Relaxed surfaces of Ca2Pd7ZnP3 (I-4m2)

Miller indices refer to the conventional cell with roughly a = 4.1 Å, c = 26.2 Å. A slab's termination, or an adsorbate's site, needn't be the most stable one. Unless it was free, the lattice is the bulk crystal's, which may come from another functional.

A (001) slab (4 Ca, 6 P, 14 Pd and 2 Zn atoms), relaxed in RPBE with the first 14 atoms held:
26
Lattice="4.1581 0 0 0 8.3162 0 0 0 28.2113" pbc="T T F"
Pd 0 0 10.86
Pd 0 4.158 10.86
Ca 2.079 2.079 12.071
Ca 2.079 6.237 12.071
P 0 0 13.223
P 0 4.158 13.223
Pd 2.079 0 14.473
Pd 0 2.079 14.502
Pd 2.079 4.158 14.473
Pd 0 6.237 14.502
Pd 0 0 16.386
Zn 2.079 2.079 16.386
Pd 0 4.158 16.386
Zn 2.079 6.237 16.386
Ca 2.079 0 8.633
Pd 2.079 5.498 9.048
Pd 2.079 2.817 9.052
P 0 2.032 9.683
P 0 6.285 9.676
Pd 0 2.078 18.218
Pd 2.079 4.21 18.3
Pd 2.079 8.264 18.298
Pd 0 6.239 18.353
P 0 0.033 19.501
P 0 4.127 19.493
Ca 2.079 2.076 20.364

A (001) slab (4 Ca, 6 P, 14 Pd and 2 Zn atoms), relaxed in RPBE with the first 19 atoms held:
26
Lattice="4.1581 0 0 0 8.3162 0 0 0 28.2113" pbc="T T F"
Ca 2.079 2.076 6.597
P 0 0.033 7.461
P 0 4.127 7.468
Pd 0 6.239 8.608
Pd 0 2.078 8.743
Pd 2.079 4.21 8.661
Pd 2.079 8.264 8.663
Pd 0 0 10.575
Zn 2.079 2.079 10.575
Pd 0 4.158 10.575
Zn 2.079 6.237 10.575
Pd 2.079 0 12.488
Pd 0 2.079 12.459
Pd 2.079 4.158 12.488
Pd 0 6.237 12.459
P 0 0 13.739
P 0 4.158 13.739
Ca 2.079 2.079 14.89
Ca 2.079 6.237 14.89
Pd 0 8.314 16.085
Pd 0 4.162 16.201
P 0 2.01 17.294
P 0 6.307 17.306
Pd 2.079 2.815 17.911
Pd 2.079 5.497 17.914
Ca 2.079 0 18.336

A (001) slab with N added as an adsorbate (8 Ca, 1 N, 12 P, 28 Pd and 4 Zn atoms), relaxed in RPBE with the first 38 atoms held:
53
Lattice="8.3162 0 0 0 8.3162 0 0 0 28.2113" pbc="T T F"
Ca 2.079 0 7.383
Ca 6.237 0 7.383
Pd 2.079 2.817 7.802
Pd 6.237 2.817 7.802
Pd 2.079 5.498 7.798
Pd 6.237 5.498 7.798
P 0 2.032 8.433
P 4.158 2.032 8.433
P 0 6.285 8.426
P 4.158 6.285 8.426
Pd 0 0 9.61
Pd 4.158 0 9.61
Pd 0 4.158 9.61
Pd 4.158 4.158 9.61
Ca 2.079 2.079 10.821
Ca 6.237 2.079 10.821
Ca 2.079 6.237 10.821
Ca 6.237 6.237 10.821
P 0 0 11.973
P 4.158 0 11.973
P 0 4.158 11.973
P 4.158 4.158 11.973
Pd 2.079 0 13.223
Pd 6.237 0 13.223
Pd 2.079 4.158 13.223
Pd 6.237 4.158 13.223
Pd 0 2.079 13.252
Pd 4.158 2.079 13.252
Pd 0 6.237 13.252
Pd 4.158 6.237 13.252
Pd 0 0 15.136
Pd 4.158 0 15.136
Zn 2.079 2.079 15.136
Zn 6.237 2.079 15.136
Pd 0 4.158 15.136
Pd 4.158 4.158 15.136
Zn 2.079 6.237 15.136
Zn 6.237 6.237 15.136
Pd -0.001 2.081 16.917
Pd 4.159 2.088 17.031
Pd 2.067 4.188 17.037
Pd 6.249 4.188 17.038
Pd -0.001 6.22 17.118
Pd 4.159 6.239 17.12
Pd 2.081 8.304 17.071
Pd 6.235 8.305 17.073
P 0 0.005 18.225
P 4.158 0.034 18.245
P 0 4.153 18.204
P 4.158 4.137 18.269
Ca 1.963 2.142 19.272
Ca 6.355 2.145 19.276
N 0.003 3.448 19.645

A (001) slab (4 Ca, 6 P, 14 Pd and 2 Zn atoms), relaxed in r2SCAN with the first 12 atoms held:
26
Lattice="4.0889 0 0 0 8.1778 0 0 0 28.0029" pbc="T T F"
Ca 2.044 2.044 12.026
Ca 2.044 6.133 12.026
P 0 0 13.15
P 0 4.089 13.15
Pd 2.044 0 14.404
Pd 0 2.044 14.433
Pd 2.044 4.089 14.404
Pd 0 6.133 14.433
Pd 0 0 16.26
Zn 2.044 2.044 16.26
Pd 0 4.089 16.26
Zn 2.044 6.133 16.26
Ca 2.044 0.005 8.602
Pd 2.044 5.397 9.04
Pd 2.044 2.787 9.055
P 0 1.975 9.648
P 0 6.208 9.634
Pd 0 4.095 10.733
Pd 0 8.176 10.845
Pd 0 2.044 18.039
Pd 2.044 4.138 18.116
Pd 2.044 8.13 18.113
Pd 0 6.135 18.161
P 0 0.029 19.323
P 0 4.062 19.318
Ca 2.044 2.043 20.179

A (001) slab (2 Ca, 3 P, 7 Pd and 1 Zn atoms), relaxed in r2SCAN with the first 4 atoms held:
13
Lattice="4.0889 0 0 0 4.0889 0 0 0 26.1761" pbc="T T F"
Ca 2.044 2.044 11.743
Pd 0 0 12.943
P 0 2.044 14.001
Pd 2.044 2.044 15.06
Pd 0 0 7.476
Zn 2.044 2.044 7.645
Pd 2.044 0 9.349
Pd 0 2.044 9.326
P 0 0 10.618
Ca 0 0 16.195
P 2.044 2.044 17.392
Pd 2.044 0 18.469
Pd 0 2.044 18.505

A (116) slab (10 Ca, 15 P, 35 Pd and 5 Zn atoms), relaxed in r2SCAN:
65
Lattice="5.7825 0 0 0 15.6138 0 0 0 25.9898" pbc="T T F"
Pd 5.682 8.106 7.54
P 0.006 2.435 7.642
P 4.337 6.274 7.875
Ca 2.861 3.471 8.025
Pd 1.407 0.672 8.194
Pd 4.375 0.709 8.237
Ca 2.902 8.948 8.178
Pd 2.923 14.01 8.389
Zn 5.773 13.976 8.444
Pd 5.728 4.536 8.547
Pd 4.348 11.749 8.576
Pd 1.502 11.783 8.597
P 0.067 9.974 8.778
Pd 2.921 6.239 9.729
P 2.871 0.962 9.995
P 1.387 4.6 10.377
Ca 0.013 7.238 10.433
Ca 5.767 1.922 10.62
Pd 1.453 14.726 10.578
Pd 4.324 14.691 10.596
Pd 1.459 9.984 10.742
Pd 4.355 10 10.716
Pd 0.014 12.352 10.822
Zn 2.912 12.367 10.755
P 2.903 8.127 11.119
Pd 2.853 2.96 11.181
Pd 5.767 4.643 12.252
P 0.007 15.009 12.444
Ca 2.878 5.631 12.905
P 4.306 2.988 12.995
Pd 1.472 8.409 13.035
Pd 4.354 8.408 13.002
Zn 0.02 10.795 12.995
Pd 2.919 10.795 12.995
Pd 1.472 13.182 12.955
Pd 4.354 13.183 12.987
Ca 2.878 0.346 13.085
P 0.007 6.581 13.546
Pd 5.767 1.334 13.738
Pd 2.853 3.017 14.809
P 2.903 13.464 14.871
Pd 0.014 9.239 15.167
Zn 2.912 9.224 15.234
Pd 1.459 11.607 15.247
Pd 4.355 11.59 15.273
Ca 5.767 4.054 15.37
Pd 1.453 6.864 15.412
Pd 4.324 6.899 15.393
P 1.387 1.377 15.613
Ca 0.013 14.352 15.557
P 2.871 5.015 15.994
Pd 2.921 15.352 16.26
P 0.067 11.616 17.212
Pd 5.728 1.441 17.443
Pd 1.502 9.807 17.392
Pd 4.348 9.842 17.413
Zn 5.773 7.614 17.546
Pd 2.923 7.581 17.601
Pd 1.407 5.305 17.796
Pd 4.375 5.268 17.753
Ca 2.902 12.642 17.811
Ca 2.861 2.506 17.965
P 4.337 15.317 18.115
P 0.006 3.542 18.347
Pd 5.682 13.485 18.449

A (101) slab (6 Ca, 9 P, 21 Pd and 3 Zn atoms), relaxed in r2SCAN with the first 13 atoms held:
39
Lattice="4.0889 0 0 -2.0444 13.1428 0 0 0 26.6214" pbc="T T F"
Pd 2.044 6.504 11.549
P 2.044 8.799 11.911
Pd 0 10.038 12.106
Pd 2.044 11.871 12.394
Pd 2.044 0.532 12.678
P 0 1.8 12.878
Pd 0 4.095 13.239
P 2.044 5.14 13.404
Ca 0 7.371 13.755
Pd 2.044 9.748 14.13
Zn 0 11.553 14.414
Pd 0 0.243 14.702
Ca 2.044 2.592 15.072
Pd 2.044 7.371 7.633
P 2.044 9.646 7.879
Pd 0 10.64 8.255
Pd 2.044 12.501 8.505
Pd 2.044 1.188 8.782
P -0.001 2.279 8.792
Pd 0.001 4.659 8.854
P 2.045 5.757 9.263
Ca 0 7.972 9.686
Pd 2.044 10.369 10.146
Zn 0 12.2 10.424
Pd 0 0.906 10.72
Ca 2.044 3.289 10.95
Pd 2.045 5.768 15.658
P 2.044 8.112 15.969
Pd 0 9.348 16.103
Pd 2.044 11.252 16.278
Pd 0 13.058 16.651
P 0 1.181 16.936
Pd 0 3.464 17.458
P 2.045 4.542 17.715
Ca 0 6.693 17.745
Pd 2.045 9.278 18.048
Zn 0 10.929 18.266
Pd 2.044 12.607 18.576
Ca 2.044 1.808 18.915

A (105) slab (8 Ca, 12 P, 28 Pd and 4 Zn atoms), relaxed in r2SCAN with the first 20 atoms held:
52
Lattice="4.0889 0 0 -2.0444 16.5242 0 0 0 27.5601" pbc="T T F"
P 0 11.507 11.674
Ca 0 8.468 11.883
Pd 0 5.312 12.001
P 0 15.428 12.16
Zn 0 2.612 12.477
P 2.044 6.32 12.795
Pd 2.044 16.414 12.936
Ca 2.044 13.281 13.071
Pd 2.044 4.07 13.625
Pd 0 11.073 13.935
Pd 2.044 1.347 14.084
Pd 2.044 8.145 14.232
Pd 0 15.172 14.56
P 0 8.977 14.887
Ca 0 5.938 15.096
Pd 0 2.783 15.214
P 0 12.899 15.373
Zn 0 0.083 15.69
P 2.044 3.79 16.007
Pd 2.044 13.884 16.148
Pd 2.044 13.948 7.388
Pd 0 16.101 7.595
Pd 2.044 6.262 7.887
Pd 2.044 3.651 8.288
P 0 13.908 8.359
Ca 0 10.971 8.765
P 2.044 1.444 8.932
Pd 0 7.79 8.857
Zn 0 5.066 9.252
P 2.044 8.827 9.505
Pd 0 2.338 9.737
Ca 2.044 15.769 9.805
Pd 2.044 6.597 10.491
Pd 0 13.614 10.662
Pd 2.044 3.839 10.933
Pd 2.044 10.68 10.976
Pd 2.044 1.133 11.316
Ca 2.044 10.764 16.252
Pd 2.044 1.584 16.84
Pd 0 8.496 17.16
Pd 0 15.416 17.189
Pd 2.044 5.536 17.547
Pd 0 12.748 17.809
Ca 0 3.347 18.348
P 0 6.357 18.281
Pd 0 0.304 18.416
P 0 10.421 18.603
Zn 2.044 14.148 18.805
Pd 2.044 11.411 19.095
P 2.044 1.182 19.201
Ca 2.044 8.245 19.217
Pd 0 15.436 19.807
